Relaxed point defects in PAs4In5 (Cm)

Each is one defect in a periodic cell, named by the atoms that it adds and removes. Nearby atoms may have rearranged, and its site needn't be the most stable one. Unless it was free, the lattice is the bulk crystal's, which may come from another functional.

One P vacancy (As20In25P4, charge -3), relaxed in r2SCAN:
49
Lattice="-5.1741 0 9.1468 -7.1138 10.724 -0.0002 -7.1138 -10.724 -0.0002" pbc="T T T"
P -7.089 -2.153 0.007
In -2.034 0.039 0.001
P -7.092 2.128 0.004
P -7.126 6.348 0.001
In -6.763 -8.833 0.751
In -6.728 8.852 0.816
In -6.459 -4.278 1.335
In -6.515 -0.01 1.336
In -6.462 4.258 1.326
As -11.15 -2.114 1.718
As -11.177 2.112 1.688
As -10.977 -6.455 1.833
As -3.952 -0.018 1.892
As -10.975 6.445 1.858
In -10.392 -4.215 3.139
In -10.397 0.008 3.113
In -10.396 4.208 3.147
In -10.352 -8.613 3.299
In -10.363 8.619 3.35
As -7.693 -8.606 3.418
As -7.715 8.587 3.463
As -7.767 4.247 3.646
As -7.766 -4.26 3.653
As -7.803 0 3.65
In -7.126 -6.498 4.947
In -14.217 -0.002 4.903
In -7.151 6.495 4.972
In -7.106 -2.122 5.111
In -7.089 2.128 5.104
As -11.636 -4.235 5.495
As -11.619 0.005 5.478
As -11.637 4.26 5.49
As -11.609 -8.704 5.634
As -11.635 8.714 5.685
In -11.058 -6.431 6.854
In -10.927 -2.099 6.939
In -10.944 2.124 6.927
In -11.071 6.441 6.902
As -8.416 -6.45 7.277
As -15.41 0.004 7.252
As -8.428 6.455 7.303
As -8.338 2.005 7.446
As -8.303 -2.008 7.48
In -18.105 0.033 7.561
In -14.832 -6.435 8.647
In -14.797 -2.118 8.692
In -14.797 2.128 8.682
In -14.815 6.427 8.67
P -12.297 -6.354 9.105

One P vacancy (As20In25P4, charge +1), relaxed in r2SCAN:
49
Lattice="-5.1741 0 9.1468 -7.1138 10.724 -0.0002 -7.1138 -10.724 -0.0002" pbc="T T T"
In -6.533 -8.611 1.156
In -6.493 -4.288 1.297
In -6.443 -0.011 1.271
In -6.479 4.229 1.306
In -6.367 8.13 1.56
As -3.791 0.01 1.726
As -11.051 2.125 1.746
As -3.913 -4.263 1.827
As -10.939 -2.131 1.8
As -3.891 4.277 1.819
In -10.352 -4.312 3.216
In -3.306 -2.089 3.238
In -10.378 0.039 3.214
In -3.251 2.111 3.216
In -10.413 4.289 3.177
As -7.75 -8.602 3.537
As -7.752 -4.285 3.612
As -7.749 0.012 3.584
As -7.797 4.293 3.594
As -7.81 8.581 3.677
In -7.099 -6.438 4.974
In -7.128 -2.132 5.009
In -14.282 0.036 5.037
In -7.123 2.166 4.995
In -7.121 6.404 5.046
As -11.657 -8.581 5.53
As -11.627 -4.242 5.522
As -11.668 0.017 5.532
As -11.633 4.282 5.508
As -4.562 -2.053 5.597
In -11.013 -6.414 6.88
In -10.969 -2.097 6.939
In -10.987 2.139 6.927
In -11.015 6.462 6.867
In -4.146 0.099 7.194
As -8.391 -6.423 7.286
As -15.53 -4.278 7.338
As -15.641 0.033 7.343
As -8.36 2.136 7.325
As -8.32 -2.069 7.357
In -14.801 -2.106 8.634
In -14.823 -6.428 8.685
In -7.363 0.076 8.67
In -14.802 2.153 8.664
In -14.847 6.455 8.686
P -12.294 -6.417 9.108
P -12.278 -2.142 9.136
P -12.277 2.118 9.133
P -12.305 6.347 9.097

One P vacancy (As20In25P4, charge -1), relaxed in r2SCAN:
49
Lattice="-5.1741 0 9.1468 -7.1138 10.724 -0.0002 -7.1138 -10.724 -0.0002" pbc="T T T"
P -7.153 -2.135 0.005
P -7.168 6.34 0.031
In -6.367 -8.703 0.81
In -6.942 8.702 1.142
In -6.465 -4.263 1.31
In -6.468 -0.016 1.303
In -6.475 4.251 1.351
As -11.273 -2.046 1.689
As -10.964 2.181 1.745
As -3.865 -0.029 1.849
As -3.87 4.308 1.792
As -3.886 -4.219 1.88
In -10.446 -4.178 3.104
In -10.399 -0.001 3.132
In -10.277 -8.571 3.165
In -10.377 4.319 3.208
As -7.632 -8.627 3.324
In -10.418 8.661 3.437
As -7.796 -4.267 3.601
As -7.782 -0.037 3.608
As -7.769 4.24 3.668
As -7.801 8.564 3.686
In -7.095 -6.492 4.894
In -14.248 0.052 4.948
In -7.146 6.417 5.045
In -7.118 -2.158 5.073
In -7.121 2.087 5.08
As -11.615 -8.557 5.446
As -11.648 -4.216 5.472
As -11.633 0.056 5.5
As -11.616 4.273 5.541
As -4.576 -1.946 5.799
In -11.026 -6.386 6.823
In -11.047 -2.088 6.921
In -10.85 2.113 6.962
In -11.067 6.466 6.956
As -15.509 4.228 7.23
In -11.086 -10.36 7.341
As -15.514 0.028 7.291
As -8.423 -2.177 7.373
As -8.432 6.4 7.352
As -8.204 1.884 7.505
In -14.782 -6.5 8.66
In -14.872 -2.127 8.688
In -14.726 2.13 8.657
In -14.849 6.354 8.675
In -7.261 -0.388 9
P -12.247 -6.361 9.085
P -12.21 2.128 9.145

One P vacancy (As20In25P4, charge -2, atomic moments summing to 0.6 μB), relaxed in r2SCAN:
49
Lattice="-5.1741 0 9.1468 -7.1138 10.724 -0.0002 -7.1138 -10.724 -0.0002" pbc="T T T"
P -7.121 -2.148 0.007
P -7.065 2.123 0.001
P -7.146 6.341 0.019
In -6.566 -8.773 0.78
In -6.813 8.798 0.947
In -6.46 -4.272 1.326
In -6.491 -0.017 1.317
In -6.469 4.253 1.336
As -11.199 -2.083 1.711
As -11.08 2.145 1.716
As -10.982 -6.433 1.817
As -3.902 -0.024 1.864
As -10.986 6.475 1.871
In -10.413 -4.198 3.129
In -10.393 0.006 3.126
In -10.322 -8.595 3.229
In -10.386 4.263 3.178
As -7.671 -8.624 3.373
In -10.387 8.643 3.395
As -7.778 -4.266 3.631
As -7.787 -0.018 3.633
As -7.754 8.576 3.554
As -7.766 4.243 3.656
In -7.109 -6.498 4.917
In -14.242 0.015 4.927
In -7.153 6.461 5.002
In -7.12 -2.141 5.098
In -7.098 2.112 5.091
As -11.646 -4.23 5.486
As -11.632 0.025 5.489
As -11.63 4.266 5.512
As -11.605 -8.645 5.551
As -11.667 8.737 5.747
In -11.041 -6.412 6.84
In -10.99 -2.098 6.931
In -10.906 2.12 6.939
In -11.071 6.445 6.937
As -8.404 -6.468 7.253
As -15.465 0.012 7.284
As -8.431 6.427 7.326
As -8.363 -2.077 7.435
In -18.168 0.18 7.463
As -8.28 1.961 7.467
In -14.806 -6.464 8.658
In -14.835 -2.131 8.697
In -14.762 2.135 8.673
In -14.83 6.4 8.673
In -7.216 -0.133 9.044
P -12.274 -6.355 9.096

One As vacancy (As19In25P5, charge +3), relaxed in r2SCAN:
49
Lattice="-5.1741 0 9.1468 -7.1138 10.724 -0.0002 -7.1138 -10.724 -0.0002" pbc="T T T"
P -7.092 -6.409 0.018
P -14.168 0.001 0.015
P -7.097 6.414 0.02
In -7.002 0.001 1.214
In -6.473 -8.543 1.276
In -6.518 -4.279 1.344
In -6.511 4.285 1.334
In -6.476 8.547 1.276
As -3.914 -4.304 1.765
As -11.012 -2.13 1.803
As -11.008 2.14 1.8
As -3.911 4.311 1.767
In -10.398 -4.259 3.199
In -10.394 0.005 3.202
In -10.397 4.267 3.197
In -10.231 -8.145 3.494
In -10.232 8.15 3.497
As -7.797 -4.333 3.622
As -14.817 -2.12 3.619
As -14.823 2.12 3.616
As -7.794 4.341 3.609
As -7.768 0.004 3.674
In -14.201 -4.287 5.036
In -7.15 -2.212 4.982
In -7.143 2.22 4.968
In -14.199 4.283 5.035
In -14.248 0.001 5.066
As -11.631 -4.287 5.522
As -11.655 0.003 5.501
As -11.629 4.292 5.52
As -11.684 -8.584 5.573
As -4.575 -2.135 5.582
In -11.012 -6.403 6.949
In -11.036 -2.124 6.885
In -18.033 0.003 6.935
In -11.03 2.123 6.885
In -11.014 6.406 6.95
As -8.403 -6.411 7.314
As -8.422 -2.188 7.321
As -8.416 2.202 7.306
As -8.403 6.416 7.315
As -15.466 0.003 7.373
In -7.418 0.008 8.201
In -14.758 -6.416 8.694
In -14.837 -2.193 8.69
In -14.832 2.197 8.688
In -14.761 6.417 8.692
P -12.286 -2.175 9.127
P -12.283 2.18 9.125

One As vacancy (As19In25P5, charge -3), relaxed in r2SCAN:
49
Lattice="-5.1741 0 9.1468 -7.1138 10.724 -0.0002 -7.1138 -10.724 -0.0002" pbc="T T T"
P -7.096 -6.469 0.012
P -7.087 6.422 0.04
P -7.145 10.681 0.02
P -7.121 2.068 0.065
In -6.504 -8.628 1.319
In -6.508 -4.295 1.302
In -13.49 -2.132 1.339
In -6.527 4.24 1.337
In -6.938 -0.195 1.618
As -3.888 -4.255 1.811
As -11.007 2.146 1.799
As -10.856 -1.956 1.903
As -4.114 -0.026 1.87
As -3.906 4.302 1.861
In -10.311 -4.227 3.168
In -9.551 0.31 3.172
In -10.343 4.305 3.181
In -3.258 -2.107 3.257
In -3.342 2.094 3.252
As -7.811 -8.59 3.636
As -7.733 8.571 3.621
As -7.713 -4.132 3.655
As -7.744 4.156 3.702
In -7.079 -1.565 4.684
In -7.136 -6.361 4.962
In -14.107 -0.004 5.002
In -7.513 1.674 4.963
In -7.116 6.379 5.002
As -11.451 0.005 5.34
As -11.626 -4.285 5.487
As -4.757 2.058 5.502
As -11.65 4.24 5.519
As -11.658 8.551 5.556
In -11.088 -6.484 6.861
In -10.944 -2.105 6.871
In -18.113 -0.014 6.911
In -11.029 6.391 6.92
In -11.038 2.064 6.971
As -8.312 -2.115 7.198
As -8.437 -6.404 7.287
As -15.459 0.021 7.307
As -8.403 6.412 7.334
As -8.422 2.14 7.44
In -14.81 -6.433 8.745
In -7.705 -4.216 8.668
In -14.807 -2.162 8.705
In -14.801 2.206 8.686
In -7.817 -0.056 8.78
P -12.269 -2.21 9.057

One As vacancy (As19In25P5, charge +1), relaxed in r2SCAN:
49
Lattice="-5.1741 0 9.1468 -7.1138 10.724 -0.0002 -7.1138 -10.724 -0.0002" pbc="T T T"
P -7.093 -6.432 0.028
P -14.211 0.008 0.027
P -7.121 6.456 0.045
In -6.449 -4.288 1.313
In -6.504 0.051 1.311
In -13.555 2.143 1.335
In -6.531 4.264 1.273
In -6.534 8.612 1.395
As -10.931 2.092 1.605
As -3.897 0.013 1.797
As -3.919 4.286 1.791
As -10.973 6.442 1.805
As -11.041 -2.125 1.869
In -10.347 4.248 3.125
In -10.3 -8.567 3.169
In -10.374 -4.32 3.233
In -10.422 0.07 3.214
In -10.317 8.601 3.189
As -7.759 -4.259 3.606
As -7.794 0.029 3.63
As -7.757 4.31 3.606
As -14.836 2.106 3.667
As -14.876 -1.967 3.795
In -7.125 -6.417 4.978
In -7.137 -2.113 5.01
In -7.114 2.165 5.003
In -7.122 6.489 4.966
As -11.61 -8.518 5.484
As -11.66 -4.279 5.537
As -11.724 0.046 5.529
In -14.428 0.184 5.524
As -11.628 4.289 5.465
As -11.62 8.562 5.497
In -4.149 0.029 6.847
In -10.996 -2.099 6.865
In -10.971 2.155 6.901
In -11.045 6.421 6.939
In -10.986 -6.404 6.95
As -8.388 -2.164 7.325
As -8.363 2.151 7.317
As -15.487 4.242 7.305
As -8.414 6.407 7.285
In -14.813 1.874 8.327
In -14.788 -6.449 8.71
In -7.708 -0.006 8.68
In -14.802 6.393 8.685
In -14.701 -2.486 8.928
P -12.218 -2.118 9.145
P -12.326 2.123 9.077

One As vacancy (As19In25P5, charge -1), relaxed in r2SCAN:
49
Lattice="-5.1741 0 9.1468 -7.1138 10.724 -0.0002 -7.1138 -10.724 -0.0002" pbc="T T T"
P -7.105 -6.409 0.047
P -0.073 -0.004 0.027
P -7.1 6.405 0.062
In -6.504 -8.6 1.306
In -6.494 -4.231 1.339
In -6.497 8.6 1.32
In -6.49 4.234 1.359
In -6.997 0.041 1.453
As -10.973 -2.125 1.745
As -11.002 2.149 1.75
As -10.972 -6.438 1.834
As -4.204 0.005 1.94
As -10.994 6.433 1.863
In -9.807 0.034 2.859
In -10.318 -4.246 3.184
In -10.304 4.249 3.198
In -3.294 -2.111 3.263
In -3.285 2.109 3.256
As -7.765 -8.531 3.632
As -7.767 8.534 3.638
As -7.73 -3.963 3.684
As -7.71 3.935 3.716
In -14.083 0.005 4.943
In -7.135 -6.262 4.962
In -7.145 6.267 4.963
In -7.114 -1.58 5.122
In -7.118 1.501 5.098
As -11.39 0.002 5.25
As -11.677 -4.263 5.483
As -11.656 4.281 5.49
As -11.664 -8.604 5.581
As -11.639 8.576 5.597
In -11.01 2.086 6.849
In -11.064 -6.383 6.926
In -11.008 -2.075 6.873
In -11.049 6.389 6.948
In -18.056 -0.013 6.961
As -8.431 -6.374 7.277
As -15.402 0.01 7.276
As -8.418 6.377 7.28
As -8.422 -2.142 7.4
As -8.41 2.106 7.37
In -14.801 -2.2 8.619
In -14.805 2.216 8.631
In -14.797 -6.442 8.696
In -14.811 6.439 8.736
In -7.877 -0.016 8.85
P -12.294 -2.133 9.107
P -12.281 2.164 9.083

One As vacancy (As19In25P5, charge -2, atomic moments summing to 0.6 μB), relaxed in r2SCAN:
49
Lattice="-5.1741 0 9.1468 -7.1138 10.724 -0.0002 -7.1138 -10.724 -0.0002" pbc="T T T"
P -7.094 -6.434 0.04
P -0.055 -0.018 0.026
P -7.09 6.415 0.054
In -6.493 -8.615 1.316
In -6.499 -4.26 1.331
In -13.562 -2.123 1.329
In -6.509 4.242 1.349
In -6.964 -0.05 1.473
As -10.995 -6.438 1.848
As -3.882 -4.275 1.844
As -10.922 -2.048 1.825
As -10.989 2.128 1.791
As -4.176 -0.008 1.922
In -9.643 0.114 2.986
In -10.317 -4.247 3.176
In -10.327 4.272 3.195
In -3.287 -2.111 3.273
In -3.316 2.103 3.27
As -7.787 -8.567 3.633
As -7.755 8.561 3.632
As -7.727 -4.056 3.675
As -7.731 4.052 3.706
In -7.143 -1.573 4.926
In -7.141 -6.319 4.96
In -14.078 0.002 4.966
In -7.316 1.581 4.991
In -7.13 6.327 4.973
As -11.395 0.004 5.286
As -11.65 -4.273 5.487
As -11.658 4.265 5.506
As -4.657 2.099 5.552
As -11.668 8.574 5.582
In -11.069 -6.427 6.904
In -10.972 -2.091 6.871
In -18.083 -0.005 6.934
In -11.005 2.082 6.898
In -11.04 6.398 6.932
As -8.43 -6.386 7.287
As -8.371 -2.129 7.326
As -15.422 0.014 7.286
As -8.409 6.39 7.301
As -8.404 2.125 7.4
In -14.798 -6.438 8.724
In -14.815 -2.185 8.657
In -14.809 2.21 8.661
In -14.81 6.47 8.713
In -7.858 -0.027 8.827
P -12.289 -2.178 9.076
P -12.287 2.132 9.125

One In vacancy (As20In24P5, charge -3), loosely relaxed in r2SCAN:
49
Lattice="-5.1741 0 9.1468 -7.1138 10.724 -0.0002 -7.1138 -10.724 -0.0002" pbc="T T T"
P -7.089 -6.455 0.01
P -7.122 -2.126 0.005
P -7.104 6.437 -0.001
In -6.494 -4.274 1.297
In -13.464 -2.15 1.303
In -13.438 2.129 1.32
In -6.493 4.267 1.287
In -6.566 0.001 1.431
As -3.907 -0.004 1.8
As -3.887 4.313 1.814
As -10.997 6.396 1.818
As -10.937 -1.829 1.966
As -10.906 1.782 2.017
In -10.407 -4.145 3.111
In -10.398 4.13 3.118
In -10.346 -8.581 3.204
In -10.344 8.571 3.205
As -8.145 0.019 3.546
As -7.781 -4.267 3.625
As -14.852 -2.128 3.605
As -14.853 2.126 3.605
As -7.77 4.275 3.618
In -7.164 -2.006 4.922
In -7.157 2.024 4.927
In -7.119 -6.436 5.004
In -14.076 0.002 5.047
In -7.115 6.436 5.001
As -11.451 0.019 5.231
As -11.631 -4.251 5.505
As -4.553 -2.141 5.505
As -4.55 2.146 5.508
As -11.629 4.263 5.501
In -11.014 -6.406 6.902
In -11.079 -2.006 6.876
In -18.087 0.001 6.911
In -11.067 2.027 6.876
In -11.016 6.414 6.899
As -15.504 -4.278 7.336
As -8.417 -2.137 7.296
As -15.47 -0.001 7.316
As -8.405 2.139 7.3
As -15.504 4.259 7.347
In -14.806 -6.457 8.684
In -7.681 -0.002 8.675
In -14.82 6.452 8.676
In -14.875 -2.136 8.81
In -14.875 2.117 8.834
P -19.378 -0.003 9.144
P -12.292 2.121 9.145

One interstitial P atom (As20In25P6, charge +1), loosely relaxed in r2SCAN:
51
Lattice="-5.1741 0 9.1468 -7.1138 10.724 -0.0002 -7.1138 -10.724 -0.0002" pbc="T T T"
P -12.676 -1.546 0.127
In -6.358 -8.396 1.292
In -6.522 -4.273 1.296
In -6.417 -0.066 1.291
In -6.518 4.025 1.373
In -7.042 7.803 1.528
As -10.927 -1.878 1.699
As -3.948 -4.265 1.84
As -3.827 0.015 1.827
As -10.902 2.278 1.757
As -3.931 4.33 1.763
In -10.316 -8.509 3.139
In -10.513 -4.197 3.119
In -10.299 0.196 3.211
In -10.344 4.363 3.249
In -3.349 -2.134 3.261
As -7.715 -8.51 3.543
As -7.874 -4.231 3.559
As -7.719 -0.004 3.594
As -7.758 4.295 3.686
As -7.875 8.556 3.801
In -14.124 0.102 4.929
In -7.123 -6.366 4.963
In -7.151 -2.151 5
In -7.145 2.12 5.026
In -14.265 -4.322 5.152
As -4.554 2.239 5.38
As -11.659 -4.199 5.492
As -11.569 0.06 5.492
As -11.639 4.354 5.539
As -4.589 -2.113 5.56
In -10.948 -10.582 6.731
In -11.064 -6.398 6.828
In -10.918 -2.086 6.887
In -10.957 2.19 6.92
In -11.049 6.503 7.012
As -8.478 -6.508 7.22
As -15.453 0.02 7.202
As -15.55 -4.273 7.427
As -8.323 -2.173 7.356
As -8.333 2.087 7.374
In -14.661 -2.079 8.609
In -14.765 2.132 8.607
In -14.802 -6.447 8.689
In -7.902 -4.426 8.659
In -7.569 -0.063 8.757
P -12.278 -6.365 9.088
P -12.18 -2.152 9.102
P -19.179 0.218 9.074
P -12.261 2.003 9.114
P -12.518 5.95 9.069

One interstitial P atom (As20In25P6, charge +3), relaxed in r2SCAN:
51
Lattice="-5.1741 0 9.1468 -7.1138 10.724 -0.0002 -7.1138 -10.724 -0.0002" pbc="T T T"
P -7.076 2.144 0.002
P -7.203 -6.44 0.17
In -6.351 -4.153 1.246
In -13.481 2.002 1.246
In -6.483 0.002 1.289
In -6.6 4.294 1.296
In -6.484 8.572 1.297
As -10.885 -6.445 1.825
As -11.011 -2.107 1.771
As -3.91 -0.028 1.802
As -10.951 2.147 1.822
As -10.933 6.445 1.806
P -8.399 -6.419 2.25
In -3.249 -2.141 3.205
In -10.374 -0.003 3.204
In -10.38 4.298 3.212
In -10.463 -4.178 3.256
In -3.373 2.038 3.283
As -7.795 -8.473 3.559
As -7.771 -4.387 3.563
As -7.778 -0.023 3.572
As -7.768 4.288 3.637
As -7.772 8.6 3.589
In -7.146 2.106 4.974
In -7.14 6.455 4.989
In -7.1 -2.037 5.09
In -14.211 -0.084 5.073
In -14.175 4.293 5.193
As -11.639 0.03 5.502
As -11.603 4.296 5.545
As -11.638 8.549 5.496
As -11.685 -4.266 5.562
As -4.59 2.131 5.597
In -11.004 -6.419 6.895
In -11.01 -2.11 6.907
In -11.016 2.142 6.919
In -10.997 6.439 6.922
In -11.017 10.682 6.908
As -15.511 -4.234 7.289
As -8.409 -2.147 7.348
As -15.526 0.021 7.33
As -8.416 2.086 7.274
As -15.537 4.291 7.423
In -7.778 4.277 8.499
In -14.792 -2.136 8.682
In -7.692 0.007 8.707
In -14.773 2.13 8.713
In -14.755 6.453 8.695
P -12.285 -2.1 9.112
P -12.241 6.441 9.143
P -12.29 10.67 9.119

One interstitial P atom (As20In25P6, charge -1), loosely relaxed in r2SCAN:
51
Lattice="-5.1741 0 9.1468 -7.1138 10.724 -0.0002 -7.1138 -10.724 -0.0002" pbc="T T T"
P -7.212 -6.458 0.007
P -5.949 6.669 0.174
In -6.507 -8.53 1.335
In -6.556 -4.372 1.335
In -13.575 -1.91 1.264
In -6.473 -0.219 1.352
In -6.789 3.887 1.358
As -4.11 4.284 1.733
As -10.948 -2.04 1.814
As -3.886 0.013 1.833
As -11.024 2.144 1.826
As -4.007 -4.318 1.922
In -10.44 -4.295 3.078
In -10.371 -8.489 3.156
In -3.282 -2.134 3.201
In -10.32 0.031 3.24
In -10.452 4.251 3.306
As -7.779 8.577 3.547
As -7.853 -4.364 3.62
As -7.769 -8.558 3.657
As -7.744 -0.052 3.67
As -7.832 4.232 3.706
In -14.068 -4.286 4.855
In -7.213 -2.241 5.04
In -14.274 -0.032 4.988
In -7.152 2.095 5.065
In -14.271 4.297 5.128
As -11.543 -4.306 5.467
As -4.606 -2.115 5.465
As -11.679 -0.014 5.508
As -4.573 2.122 5.46
As -11.668 4.373 5.634
In -10.741 6.628 6.842
In -11.154 -6.499 6.9
In -11.014 -2.156 6.915
In -3.943 0.003 6.882
In -11.102 2.139 6.939
As -15.267 -4.309 7.168
As -8.589 -6.548 7.341
As -15.567 -0.08 7.29
As -8.483 2.107 7.331
As -8.409 -2.205 7.393
In -14.802 -2.197 8.676
In -7.748 -0.009 8.7
In -14.878 2.051 8.682
In -7.805 4.275 8.677
P -12.791 5.383 8.686
In -7.951 -4.411 8.788
P -12.335 -10.583 9.095
P -12.28 -2.272 9.144
P -12.368 1.785 9.138

One interstitial P atom (As20In25P6, charge -3), loosely relaxed in r2SCAN:
51
Lattice="-5.1741 0 9.1468 -7.1138 10.724 -0.0002 -7.1138 -10.724 -0.0002" pbc="T T T"
P -7.066 1.93 0.117
P -6.923 7.187 0.311
In -6.51 -0.234 1.203
In -6.491 -8.441 1.291
In -6.438 -4.361 1.278
In -6.499 4.806 1.26
In -13.453 -1.6 1.597
As -3.82 -4.314 1.693
As -10.996 2.08 1.698
As -3.905 -0.112 1.782
As -3.942 4.289 1.79
As -10.88 -2.06 1.893
In -10.374 4.221 3.047
In -3.317 2.084 3.141
In -10.348 -4.313 3.181
In -10.369 8.497 3.22
In -10.277 0.067 3.266
As -7.768 4.319 3.544
As -7.809 -8.582 3.592
As -7.73 -4.341 3.604
As -7.694 -0.05 3.6
As -14.901 -2.069 3.747
In -7.169 2.144 4.936
In -7.122 -2.183 5.018
In -7.193 6.418 5.025
In -14.261 0.046 5.098
In -14.224 4.236 5.078
As -11.583 4.221 5.325
As -4.608 2.022 5.442
As -11.702 -4.347 5.453
As -11.64 -0.022 5.532
As -11.653 8.445 5.549
In -11.115 -6.556 6.804
In -10.997 -2.227 6.87
In -11.038 10.633 6.904
In -11.115 2.159 6.985
In -11.214 6.299 7.153
As -8.593 -6.475 7.274
As -8.371 -2.259 7.336
As -8.441 2.105 7.279
As -8.521 6.38 7.324
As -15.548 -0.011 7.368
P -12.762 4.445 8.18
In -14.702 2.168 8.63
In -14.868 -2.207 8.669
In -7.705 -0.055 8.658
In -7.751 4.252 8.672
In -14.472 6.339 8.704
P -12.3 -10.516 9.13
P -12.338 -6.41 9.074
P -12.321 -2.334 9.072

One interstitial P atom (As20In25P6, charge +2, atomic moments summing to 0.5 μB), loosely relaxed in r2SCAN:
51
Lattice="-5.1741 0 9.1468 -7.1138 10.724 -0.0002 -7.1138 -10.724 -0.0002" pbc="T T T"
P -7.092 2.146 0.001
P -7.106 10.676 -0.001
P -7.167 -6.456 0.121
In -6.293 -4.111 1.277
In -6.469 0.019 1.296
In -13.556 2.029 1.331
In -6.582 4.295 1.291
In -6.501 8.562 1.315
As -10.973 -6.454 1.822
As -11.021 -2.113 1.804
As -3.897 -0.008 1.825
As -10.983 2.131 1.818
As -10.889 6.427 1.828
P -8.46 -5.988 1.926
In -10.378 0.006 3.229
In -10.378 4.253 3.232
In -10.342 8.593 3.218
In -10.477 -4.19 3.273
In -3.264 2.095 3.267
As -7.762 -8.592 3.635
As -7.75 -4.331 3.625
As -7.773 -0.001 3.579
As -7.767 4.273 3.638
As -7.755 8.584 3.626
In -14.237 -0.019 5.035
In -7.109 2.112 4.982
In -7.152 6.435 4.993
In -7.095 -2.028 5.076
In -14.216 4.235 5.095
As -11.659 -0.002 5.519
As -11.633 4.283 5.542
As -11.635 8.565 5.508
As -11.664 -8.605 5.576
As -11.696 -4.268 5.577
In -10.979 -6.427 6.868
In -11.002 -2.113 6.918
In -18.107 -0.036 6.939
In -11.03 2.125 6.911
In -11.014 6.429 6.913
As -15.521 -4.256 7.302
As -8.403 -2.165 7.347
As -15.503 -0.029 7.342
As -8.419 2.034 7.269
As -15.517 4.261 7.389
In -7.827 4.234 8.483
In -14.803 -2.163 8.72
In -7.68 -0.031 8.735
In -14.795 2.099 8.712
In -14.763 6.42 8.674
P -12.282 -2.1 9.129
P -12.257 6.439 9.139

One interstitial As atom (As21In25P5, charge +1), loosely relaxed in r2SCAN:
51
Lattice="-5.1741 0 9.1468 -7.1138 10.724 -0.0002 -7.1138 -10.724 -0.0002" pbc="T T T"
In -6.33 -8.319 1.198
In -6.47 4.235 1.247
In -6.419 8.304 1.199
In -6.461 -4.246 1.255
In -6.532 -0.007 1.292
As -3.889 4.303 1.742
As -3.875 -4.281 1.751
As -10.988 -2.215 1.766
As -3.947 -0.001 1.775
As -10.918 2.216 1.772
P -14.293 0.085 2.434
In -10.544 -0.01 3.122
In -3.326 2.153 3.138
In -10.318 -4.323 3.176
In -3.298 -2.134 3.16
In -10.293 4.343 3.167
As -7.892 -0.011 3.545
As -7.84 -8.605 3.592
As -7.723 -4.311 3.565
As -7.711 4.299 3.569
As -7.802 8.614 3.567
In -7.155 -2.125 4.934
In -7.174 2.103 4.941
In -14.176 -4.294 4.973
In -14.152 4.315 4.996
In -14.169 -0.01 5.233
As -11.609 -4.266 5.465
As -4.571 -2.127 5.471
As -11.592 0.009 5.532
As -4.582 2.156 5.452
As -11.582 4.282 5.457
In -10.971 -10.697 6.8
In -11.018 -6.431 6.819
In -10.996 6.446 6.823
In -10.993 -2.156 6.904
In -10.97 2.167 6.9
As -8.39 6.448 7.249
As -8.412 -6.457 7.252
As -8.398 -2.164 7.257
As -8.383 2.159 7.277
As -15.535 -0.003 7.425
In -14.826 -6.422 8.627
In -7.817 -0.012 8.635
In -14.84 6.419 8.616
In -14.783 -2.198 8.677
In -14.757 2.189 8.66
P -12.299 -6.321 9.034
P -12.31 6.294 9.019
P -12.277 -2.133 9.111
As -5.236 -0.024 9.132
P -12.258 2.12 9.101

One interstitial As atom (As21In25P5, charge -1), loosely relaxed in r2SCAN:
51
Lattice="-5.1741 0 9.1468 -7.1138 10.724 -0.0002 -7.1138 -10.724 -0.0002" pbc="T T T"
P -7.138 -6.397 0.033
P -7.061 -2.233 0.022
P -7.127 1.826 0.017
As -5.818 6.74 0.342
In -6.449 -8.459 1.373
In -6.486 -4.317 1.371
In -13.56 -1.766 1.363
In -6.428 -0.182 1.376
In -6.688 3.934 1.366
As -4.011 4.291 1.783
As -10.895 -1.992 1.858
As -3.84 0.035 1.869
As -10.964 2.182 1.855
As -11.049 6.452 1.955
In -10.382 -4.257 3.112
In -10.296 -8.487 3.201
In -10.26 0.076 3.28
In -10.371 4.287 3.312
In -10.343 8.627 3.262
As -14.85 -2.075 3.638
As -7.788 -4.318 3.651
As -7.686 -0.005 3.699
As -14.814 2.198 3.697
As -7.753 4.286 3.706
In -14.018 -4.241 4.9
In -7.161 -2.194 5.07
In -14.216 0.027 5.071
In -7.092 2.147 5.081
In -14.208 4.337 5.15
As -11.629 -8.571 5.494
As -11.491 -4.268 5.499
As -4.56 -2.09 5.527
As -11.614 0.019 5.55
As -11.603 4.382 5.623
In -11.091 -6.46 6.92
In -18.116 0.038 6.926
In -10.753 6.615 6.898
In -10.949 -2.124 6.952
In -11.034 2.173 6.964
As -15.254 -4.28 7.198
As -8.528 -6.506 7.362
As -8.347 -2.165 7.429
As -15.518 -0.029 7.354
As -8.417 2.154 7.355
In -14.842 -6.409 8.709
In -14.763 -2.17 8.707
In -7.704 0.037 8.734
In -14.812 2.109 8.721
P -12.743 5.386 8.663
In -14.996 6.349 8.818
P -12.294 -10.495 9.128

One interstitial As atom (As21In25P5, charge -3), loosely relaxed in r2SCAN:
51
Lattice="-5.1741 0 9.1468 -7.1138 10.724 -0.0002 -7.1138 -10.724 -0.0002" pbc="T T T"
P -7.182 2.187 0.081
P -7.031 6.43 0.097
P -7.193 10.629 0.071
In -6.196 -4.28 0.724
In -6.487 -8.472 0.934
As -7.775 -6.232 1.427
In -6.532 0.062 1.385
In -6.532 8.567 1.41
In -6.536 4.282 1.469
As -3.957 4.321 1.725
As -11.052 -2.11 1.843
As -11.081 2.228 1.813
As -10.92 6.516 1.871
As -3.952 0.124 1.996
In -10.256 -4.298 3.13
In -10.481 0.065 3.203
In -10.32 -8.368 3.314
In -3.301 -2.081 3.304
In -10.441 4.35 3.271
As -7.661 -4.139 3.555
As -14.817 2.139 3.589
As -14.926 -2.106 3.727
As -7.891 -0.066 3.658
As -7.855 4.269 3.739
In -7.152 -6.341 4.911
In -14.224 -4.275 5.046
In -7.249 2.037 5.038
In -14.372 0.09 5.115
In -7.291 -2.183 5.207
As -11.622 -4.173 5.372
As -11.758 0.091 5.524
As -4.677 2.008 5.569
As -11.687 4.317 5.58
As -11.746 8.49 5.584
In -11.098 -2.058 6.877
In -11.111 2.167 6.986
In -10.958 6.405 6.999
In -11.134 10.601 6.965
As -15.364 4.365 7.302
As -15.447 -4.287 7.376
As -15.633 0.026 7.418
As -8.525 2.097 7.365
In -10.748 -5.533 7.464
As -8.502 -2.109 7.525
P -12.181 -7.574 7.578
In -14.545 -6.512 8.533
In -14.867 2.211 8.72
In -14.842 -2.095 8.75
In -14.695 6.444 8.766
In -7.787 0.043 8.853
P -12.322 -1.993 9.141
